Relaxed crystal structures

PbTi(AsO4)2 (C2/m), relaxed in r2SCAN:
{"group": "C2/m", "cell": {"a": 8.27, "b": 5.467, "c": 7.451, "beta": 93.04}, "sites": [["Pb", "2a", 0, 0, 0], ["Ti", "2c", 0, 0, 0.5], ["As", "4i", 0.3667, 0, 0.717], ["O", "4i", 0.2276, 0, 0.5439], ["O", "4i", 0.3013, 0, 0.9231], ["O", "8j", 0.0154, 0.2473, 0.3078]]}

TiSi2O6 (Fdd2), relaxed in r2SCAN:
{"group": "Fdd2", "cell": {"a": 22.008, "b": 7.46, "c": 7.462}, "sites": [["Ti", "8a", 0, 0, 0], ["Si", "16b", 0.0859, 0.7884, 0.2876], ["O", "16b", 0.0632, 0.9282, 0.1358], ["O", "16b", 0.027, 0.1829, 0.8637], ["O", "16b", 0.1173, 0.8956, 0.451]]}

Li2BaTiO4 (Ama2), relaxed in r2SCAN:
{"group": "Ama2", "cell": {"a": 8.766, "b": 8.92, "c": 5.432}, "sites": [["Ba", "4a", 0, 0, 0], ["Ti", "4b", 0.25, 0.1838, 0.5087], ["Li", "8c", 0.1143, 0.3387, 0.0073], ["O", "8c", 0.0792, 0.2076, 0.3196], ["O", "4b", 0.25, 0.3351, 0.7295], ["O", "4b", 0.25, 0.0039, 0.6721]]}

Rb2BeTiO4 (C2221), relaxed in r2SCAN:
{"group": "C222_1", "cell": {"a": 7.879, "b": 7.909, "c": 7.835}, "sites": [["Rb", "4a", 0.7275, 0, 0], ["Rb", "4b", 0, 0.7642, 0.25], ["Be", "4a", 0.2724, 0, 0], ["Ti", "4b", 0, 0.2272, 0.25], ["O", "8c", 0.155, 0.0933, 0.146], ["O", "8c", 0.3942, 0.1431, 0.9078]]}

K2BeTiO4 (C2221), relaxed in r2SCAN:
{"group": "C222_1", "cell": {"a": 7.712, "b": 7.73, "c": 7.65}, "sites": [["K", "4a", 0.72, 0, 0], ["K", "4b", 0, 0.7641, 0.25], ["Be", "4a", 0.2865, 0, 0], ["Ti", "4b", 0, 0.2123, 0.25], ["O", "8c", 0.1698, 0.074, 0.1641], ["O", "8c", 0.4119, 0.1577, 0.9258]]}

Li2SrTiO4 (Ama2), relaxed in r2SCAN:
{"group": "Ama2", "cell": {"a": 8.528, "b": 8.482, "c": 5.332}, "sites": [["Sr", "4a", 0, 0, 0], ["Ti", "4b", 0.25, 0.1942, 0.5007], ["Li", "8c", 0.1134, 0.3457, 0.0001], ["O", "8c", 0.0743, 0.2124, 0.3062], ["O", "4b", 0.25, 0.362, 0.711], ["O", "4b", 0.25, 0.0137, 0.6873]]}

Li2MgTiO4 (Pmn21), relaxed in r2SCAN:
{"group": "Pmn2_1", "cell": {"a": 6.471, "b": 5.549, "c": 4.928}, "sites": [["Li", "4b", 0.2491, 0.3338, 0.99], ["Mg", "2a", 0.5, 0.8243, 0.989], ["Ti", "2a", 0, 0.8265, -0.0034], ["O", "4b", 0.2366, 0.6743, 0.89], ["O", "2a", 0, 0.1416, 0.8901], ["O", "2a", 0.5, 0.1638, 0.8653]]}

Li2ZnTiO4 (Pmn21), relaxed in r2SCAN:
{"group": "Pmn2_1", "cell": {"a": 6.368, "b": 5.527, "c": 5.018}, "sites": [["Li", "4b", 0.2492, 0.3352, 0.99], ["Zn", "2a", 0.5, 0.8262, 0.9915], ["Ti", "2a", 0, 0.8312, 0.9952], ["O", "4b", 0.2371, 0.6747, 0.8833], ["O", "2a", 0, 0.1452, 0.8838], ["O", "2a", 0.5, 0.1652, 0.8576]]}
